Relaxed structures from a DFT study of B on Si's site in GeSi3 (P-4m2)

They can include metastable forms and reference structures, such as a clean host or a free molecule. Learned potentials proposed many of the starting structures, and made any amorphous part.

A periodic cell (BGe12Si35, charge -1), relaxed in r2SCAN:
48
Lattice="-3.8855 -7.7711 -5.4926 3.8855 -7.7711 5.4926 -7.7711 3.8855 5.4926" pbc="T T T"
Ge -3.858 -7.718 -5.429
Si -1.96 -9.66 -2.735
Si -5.759 -5.812 -2.739
B -1.948 -5.824 -2.739
Si -1.948 -7.552 -1.583
Si -1.949 -4.1 -1.58
Si -1.915 -11.639 -1.384
Si -5.824 -7.765 -1.408
Si -5.844 -3.876 -1.374
Ge -0.06 -7.754 -0.053
Ge -3.833 -7.748 -0.056
Ge -3.835 -3.904 -0.055
Ge -0.057 -3.913 -0.057
Ge -3.879 -11.656 0.003
Ge 0.026 -11.7 0.065
Ge -7.793 -3.832 0.059
Si -3.864 -9.689 1.377
Si 0.007 -9.693 1.381
Si -7.792 -5.822 1.399
Si -3.898 -5.827 1.384
Si -0.008 -5.836 1.392
Si -3.916 -1.967 1.375
Si -0.015 -1.966 1.37
Si 0.22 -13.593 1.573
Si -8.005 -1.946 1.565
Si -5.811 -9.7 2.747
Si -5.839 -5.823 2.746
Si -5.899 -1.95 2.714
Si -1.963 -1.939 2.733
Si 1.951 -9.763 2.76
Si -1.932 -9.717 2.751
Si -1.96 -5.841 2.752
Si 1.939 -5.828 2.758
Si -5.821 -11.651 4.095
Si -5.826 -7.761 4.1
Si -1.966 -7.786 4.113
Si 1.972 -7.786 4.11
Si -5.841 -3.873 4.084
Si -1.944 -3.885 4.08
Si -5.832 -0.018 4.079
Ge 0.004 -7.772 5.496
Ge -3.889 -3.884 5.494
Ge -3.887 0 5.494
Ge -3.909 -7.823 5.555
Si -3.877 -5.832 6.893
Si 0.044 -5.828 6.904
Si -3.882 -1.942 6.901
Si -1.922 -5.828 8.244

A periodic cell (BGe12Si35, charge -1), relaxed in r2SCAN:
48
Lattice="-3.8855 -7.7711 -5.4926 3.8855 -7.7711 5.4926 -7.7711 3.8855 5.4926" pbc="T T T"
Ge -3.874 -7.568 -5.32
Si -5.599 -5.828 -2.901
Si -2.158 -5.837 -2.907
Si -1.947 -9.73 -2.731
Si -5.8 -7.726 -1.464
Si -1.966 -7.733 -1.468
Si -5.8 -3.934 -1.465
Si -1.967 -3.933 -1.471
Si -1.89 -11.67 -1.363
Ge -7.747 -7.757 -0.029
Ge -3.883 -7.781 -0.01
Ge -0.025 -7.787 -0.021
Ge -7.75 -3.89 -0.034
Ge -3.888 -3.887 -0.011
Ge -0.026 -3.874 -0.027
Ge 0.004 -11.856 0.162
B 0.006 -13.596 1.41
Si 0.016 -9.76 1.389
Si -3.877 -9.721 1.402
Si -7.78 -5.823 1.392
Si -3.897 -5.838 1.399
Si 0.007 -5.829 1.387
Si -7.842 -1.957 1.399
Si -3.902 -1.942 1.394
Si -0.005 -1.905 1.385
Si -1.923 -9.718 2.748
Si -1.942 -5.828 2.741
Si -5.867 -1.942 2.733
Si -1.948 -1.938 2.745
Si -5.819 -9.715 2.763
Si 1.955 -9.692 2.775
Si -5.846 -5.847 2.764
Si 1.951 -5.823 2.756
Si -5.871 -11.641 4.136
Si -5.874 -7.789 4.134
Si -1.938 -7.771 4.085
Si 2.006 -7.746 4.138
Si -5.834 -3.885 4.081
Si -1.94 -3.884 4.084
Si -5.831 0.001 4.079
Ge -3.888 -7.777 5.493
Ge 0.01 -7.753 5.496
Ge -3.885 -3.888 5.5
Ge 0.012 -3.9 5.494
Si -3.868 -5.835 6.907
Si 0.075 -5.823 6.927
Si -3.871 -1.93 6.887
Si -1.912 -5.806 8.259

A periodic cell (BGe24Si71, charge -1), relaxed in r2SCAN:
96
Lattice="7.7711 0 -10.9852 3.8855 11.6566 -5.4926 7.7711 3.8855 10.9852" pbc="T T T"
Si 9.714 9.725 -13.734
Si 13.599 11.88 -12.543
Si 9.715 7.78 -12.391
Si 9.724 11.668 -12.385
Ge 7.771 7.769 -10.985
Ge 11.662 7.771 -10.985
Ge 11.707 11.684 -11.034
Ge 7.794 0.051 -10.93
Ge 7.793 3.829 -10.938
Si 7.78 5.815 -9.591
Si 11.649 5.82 -9.588
Si 7.776 9.713 -9.581
Si 11.662 9.738 -9.608
Si 15.554 13.605 -9.587
Si 7.995 1.942 -9.426
Si 5.909 1.943 -8.251
B 9.714 1.941 -8.239
Si 5.836 5.819 -8.241
Si 9.714 5.752 -8.229
Si 5.834 9.715 -8.233
Si 9.718 9.711 -8.233
Si 13.595 9.715 -8.248
Si 9.712 3.663 -7.053
Si 5.836 3.875 -6.894
Si 9.717 7.732 -6.909
Si 5.827 7.764 -6.898
Si 13.597 7.769 -6.903
Si 5.825 11.653 -6.88
Si 9.689 11.661 -6.867
Si 13.597 11.659 -6.902
Ge 3.891 0.002 -5.493
Ge 7.819 3.858 -5.544
Ge 11.604 3.859 -5.545
Ge 3.884 7.773 -5.49
Ge 7.774 7.766 -5.495
Ge 11.654 7.765 -5.494
Ge 11.655 11.652 -5.49
Ge 15.537 11.657 -5.49
Ge 7.744 11.704 -5.44
Si 3.88 1.944 -4.085
Si 7.763 1.943 -4.099
Si 3.889 5.827 -4.088
Si 7.777 5.8 -4.114
Si 11.64 5.801 -4.117
Si 3.894 9.722 -4.092
Si 7.763 9.717 -4.097
Si 11.657 9.706 -4.08
Si 15.546 9.711 -4.085
Si 11.603 13.596 -4.085
Si 15.529 13.6 -4.083
Si 9.715 1.944 -2.758
Si 9.709 5.826 -2.754
Si 13.587 5.818 -2.758
Si 13.568 13.6 -2.752
Si 1.94 1.942 -2.735
Si 5.828 1.942 -2.738
Si 1.947 5.829 -2.739
Si 5.832 5.832 -2.742
Si 9.706 9.719 -2.744
Si 13.607 9.698 -2.732
Si 5.831 9.791 -2.737
Si 1.942 3.887 -1.39
Si 5.805 3.88 -1.378
Si 9.714 3.883 -1.407
Si 13.623 3.902 -1.376
Si 13.619 7.746 -1.383
Si 5.831 7.811 -1.417
Si 9.714 7.77 -1.407
Si 9.703 11.668 -1.4
Si 13.596 11.656 -1.404
Ge 7.768 3.882 0
Ge 11.659 3.886 0.001
Ge 7.768 7.773 -0.002
Ge 11.66 7.766 0
Ge 7.721 11.69 -0.049
Ge 11.651 11.659 0
Ge 3.861 3.836 0.051
Si 7.78 5.827 1.404
Si 11.706 5.826 1.409
Si 7.751 9.74 1.37
Si 11.659 9.713 1.402
Si 11.662 13.601 1.409
Si 3.663 1.942 1.557
Si 5.746 1.944 2.737
Si 5.827 5.821 2.744
Si 9.74 5.83 2.738
Si 9.699 9.725 2.726
Si 9.723 13.614 2.761
Si 5.818 3.876 4.093
Si 9.716 3.887 4.087
Si 9.711 7.779 4.078
Si 9.711 11.659 4.088
Ge 7.769 3.884 5.488
Ge 7.77 7.77 5.49
Ge 11.656 7.772 5.488
Si 7.771 5.825 6.896

A periodic cell (BGe12Si35, charge -1), relaxed in HSE06:
48
Lattice="-3.8855 -7.7711 -5.4926 3.8855 -7.7711 5.4926 -7.7711 3.8855 5.4926" pbc="T T T"
Ge -3.859 -7.722 -5.434
Si -1.955 -9.66 -2.739
Si -5.761 -5.815 -2.737
B -1.948 -5.825 -2.74
Si -1.95 -7.554 -1.574
Si -1.95 -4.101 -1.573
Si -1.919 -11.637 -1.382
Si -5.826 -7.768 -1.405
Si -5.846 -3.876 -1.373
Ge -0.054 -7.751 -0.052
Ge -3.84 -7.747 -0.053
Ge -3.842 -3.906 -0.053
Ge -0.054 -3.913 -0.053
Ge -3.88 -11.654 0.003
Ge 0.026 -11.696 0.061
Ge -7.795 -3.835 0.058
Si -3.863 -9.689 1.374
Si 0.005 -9.693 1.379
Si -7.787 -5.824 1.395
Si -3.896 -5.827 1.384
Si -0.006 -5.835 1.392
Si -3.915 -1.968 1.373
Si -0.014 -1.964 1.369
Si 0.218 -13.593 1.566
Si -8.002 -1.943 1.559
Si -5.812 -9.701 2.743
Si -5.837 -5.824 2.747
Si -5.898 -1.952 2.718
Si -1.962 -1.941 2.733
Si 1.951 -9.764 2.757
Si -1.932 -9.715 2.752
Si -1.958 -5.84 2.753
Si 1.942 -5.827 2.757
Si -5.82 -11.65 4.097
Si -5.827 -7.763 4.101
Si -1.963 -7.785 4.117
Si 1.967 -7.786 4.112
Si -5.838 -3.876 4.088
Si -1.944 -3.885 4.084
Si -5.834 -0.018 4.082
Ge 0.005 -7.772 5.499
Ge -3.888 -3.886 5.496
Ge -3.89 0 5.492
Ge -3.911 -7.817 5.551
Si -3.876 -5.833 6.892
Si 0.043 -5.827 6.9
Si -3.882 -1.941 6.896
Si -1.921 -5.827 8.245

A periodic cell (BGe12Si35, net moment 1 μB), relaxed in HSE06:
48
Lattice="-3.8855 -7.7711 -5.4926 3.8855 -7.7711 5.4926 -7.7711 3.8855 5.4926" pbc="T T T"
Ge -3.859 -7.716 -5.44
Si -1.961 -9.659 -2.739
Si -5.758 -5.812 -2.746
B -1.947 -5.824 -2.748
Si -1.949 -7.548 -1.574
Si -1.949 -4.106 -1.572
Si -1.917 -11.637 -1.381
Si -5.824 -7.765 -1.403
Si -5.843 -3.877 -1.369
Ge -0.058 -7.752 -0.062
Ge -3.834 -7.747 -0.064
Ge -3.835 -3.905 -0.063
Ge -0.055 -3.914 -0.065
Ge -3.878 -11.656 -0.004
Ge -7.791 -3.83 0.048
Ge 0.025 -11.701 0.053
Si -3.864 -9.688 1.382
Si 0.006 -9.693 1.39
Si -7.793 -5.821 1.407
Si -3.9 -5.828 1.392
Si -0.008 -5.836 1.403
Si -3.917 -1.969 1.382
Si -0.016 -1.966 1.379
Si 0.218 -13.593 1.579
Si -8.003 -1.946 1.573
Si -5.81 -9.7 2.738
Si -1.932 -9.716 2.745
Si -5.84 -5.822 2.74
Si -1.96 -5.84 2.747
Si -5.899 -1.951 2.707
Si -1.965 -1.94 2.729
Si 1.95 -9.763 2.757
Si 1.939 -5.828 2.753
Si -5.821 -11.65 4.101
Si -5.826 -7.762 4.106
Si -1.965 -7.786 4.12
Si 1.97 -7.786 4.115
Si -5.84 -3.873 4.091
Si -1.943 -3.886 4.088
Si -5.831 -0.02 4.086
Ge -3.907 -7.824 5.546
Ge 0.005 -7.771 5.489
Ge -3.888 -3.884 5.488
Ge -3.886 0.001 5.487
Si -3.878 -5.833 6.904
Si 0.044 -5.828 6.912
Si -3.883 -1.941 6.91
Si -1.921 -5.829 8.239

A periodic cell (BGe12Si35, charge -1), relaxed in DD-RSH-CAM:
48
Lattice="-3.8855 -7.7711 -5.4926 3.8855 -7.7711 5.4926 -7.7711 3.8855 5.4926" pbc="T T T"
Ge -3.858 -7.718 -5.429
Si -1.96 -9.66 -2.735
Si -5.759 -5.812 -2.739
B -1.948 -5.824 -2.739
Si -1.948 -7.552 -1.583
Si -1.949 -4.1 -1.58
Si -1.915 -11.639 -1.384
Si -5.824 -7.765 -1.408
Si -5.844 -3.876 -1.374
Ge -0.06 -7.754 -0.053
Ge -3.833 -7.748 -0.056
Ge -3.835 -3.904 -0.055
Ge -0.057 -3.913 -0.057
Ge -3.879 -11.656 0.003
Ge 0.026 -11.7 0.065
Ge -7.793 -3.832 0.059
Si -3.864 -9.689 1.377
Si 0.007 -9.693 1.381
Si -7.792 -5.822 1.399
Si -3.898 -5.827 1.384
Si -0.008 -5.836 1.392
Si -3.916 -1.967 1.375
Si -0.015 -1.966 1.37
Si 0.22 -13.593 1.573
Si -8.005 -1.946 1.565
Si -5.811 -9.7 2.747
Si -5.839 -5.823 2.746
Si -5.899 -1.95 2.714
Si -1.963 -1.939 2.733
Si 1.951 -9.763 2.76
Si -1.932 -9.717 2.751
Si -1.96 -5.841 2.752
Si 1.939 -5.828 2.758
Si -5.821 -11.651 4.095
Si -5.826 -7.761 4.1
Si -1.966 -7.786 4.113
Si 1.972 -7.786 4.11
Si -5.841 -3.873 4.084
Si -1.944 -3.885 4.08
Si -5.832 -0.018 4.079
Ge 0.004 -7.772 5.496
Ge -3.889 -3.884 5.494
Ge -3.887 0 5.494
Ge -3.909 -7.823 5.555
Si -3.877 -5.832 6.893
Si 0.044 -5.828 6.904
Si -3.882 -1.942 6.901
Si -1.922 -5.828 8.244

A periodic cell (BGe12Si35, net moment 1 μB), relaxed in DD-RSH-CAM:
48
Lattice="-3.8855 -7.7711 -5.4926 3.8855 -7.7711 5.4926 -7.7711 3.8855 5.4926" pbc="T T T"
Ge -3.859 -7.716 -5.44
Si -1.961 -9.659 -2.739
Si -5.758 -5.812 -2.746
B -1.947 -5.824 -2.748
Si -1.949 -7.548 -1.574
Si -1.949 -4.106 -1.572
Si -1.917 -11.637 -1.381
Si -5.824 -7.765 -1.403
Si -5.843 -3.877 -1.369
Ge -0.058 -7.752 -0.062
Ge -3.834 -7.747 -0.064
Ge -3.835 -3.905 -0.063
Ge -0.055 -3.914 -0.065
Ge -3.878 -11.656 -0.004
Ge -7.791 -3.83 0.048
Ge 0.025 -11.701 0.053
Si -3.864 -9.688 1.382
Si 0.006 -9.693 1.39
Si -7.793 -5.821 1.407
Si -3.9 -5.828 1.392
Si -0.008 -5.836 1.403
Si -3.917 -1.969 1.382
Si -0.016 -1.966 1.379
Si 0.218 -13.593 1.579
Si -8.003 -1.946 1.573
Si -5.81 -9.7 2.738
Si -1.932 -9.716 2.745
Si -5.84 -5.822 2.74
Si -1.96 -5.84 2.747
Si -5.899 -1.951 2.707
Si -1.965 -1.94 2.729
Si 1.95 -9.763 2.757
Si 1.939 -5.828 2.753
Si -5.821 -11.65 4.101
Si -5.826 -7.762 4.106
Si -1.965 -7.786 4.12
Si 1.97 -7.786 4.115
Si -5.84 -3.873 4.091
Si -1.943 -3.886 4.088
Si -5.831 -0.02 4.086
Ge -3.907 -7.824 5.546
Ge 0.005 -7.771 5.489
Ge -3.888 -3.884 5.488
Ge -3.886 0.001 5.487
Si -3.878 -5.833 6.904
Si 0.044 -5.828 6.912
Si -3.883 -1.941 6.91
Si -1.921 -5.829 8.239
